Crystal record: SrEuAu2Zn4Ge2 (Amm2)

This crystal was derived from CaAuZn2Ge (I4mm; itself a constructed crystal) by replacing Ca by Eu, then replacing 50% of the Eu by Sr in an ordered pattern.

Structure relaxed by PBEsol in our DFT code. Relaxed separately: the hybrid HSE06 (our DFT code).

Computing times, on virtual CPUs of a shared AMD EPYC server
Method | k-points | One run
PBEsol (our DFT code) | 6×5×6 | 3.6 min on 1 CPU
r2SCAN (our DFT code) | 6×5×6 | 3.1 min on 1 CPU
HSE06 (our DFT code) | 6×5×6 | 2.3 min on 12 CPUs
One run is the wall time to compute the 10-atom cell from scratch, at fixed geometry with those k-points, plus any analysis of its bands, orbitals and charges, which differs between methods.

PBEsol: Without U the 4f levels lie too near the Fermi level. HSE06: An open 4f shell can settle in one of several states, which need not be the lowest. HSE06 tends to make a metal's bands too wide and its moments too large, so a GGA is often nearer to measurement. Bulk SrEuAu2Zn4Ge2 was computed with parallel spins. At its relaxed geometry under PBEsol, the lower of two antiparallel starts ends within 15 meV per magnetic atom, so the true order is left open.

data_SrEuAu2Zn4Ge2
_symmetry_space_group_name_H-M 'Amm2'
_symmetry_Int_Tables_number 38
_cell_length_a 5.965
_cell_length_b 5.998
_cell_length_c 10.958
_cell_angle_alpha 90
_cell_angle_beta 90
_cell_angle_gamma 90
loop_
_atom_site_label
_atom_site_fract_x
_atom_site_fract_y
_atom_site_fract_z
Sr1 0 0 0.0065
Eu1 0.5 0 0.4964
Zn1 0.2523 0.2594 0.2599
Ge1 0 0 0.3845
Ge2 0.5 0 0.8956
Au1 0.5 0 0.1265
Au2 0 0 0.6174

At 0 K, PBEsol finds no imaginary vibration at the zone centre.

Property | PBEsol | HSE06
Formation energy (eV/atom) | −0.515 | −0.498
Spin moment per atom (μB) | 0.68 | 0.71
Volume per atom (Å³) | 19.60 | 20.74
Bulk modulus (GPa) | 79 | n/a

It has no band gap in PBEsol, and the states at the Fermi level are mainly Eu f. It has none in HSE06 either. r2SCAN-L in the program VASP has no result, as it failed a test of convergence.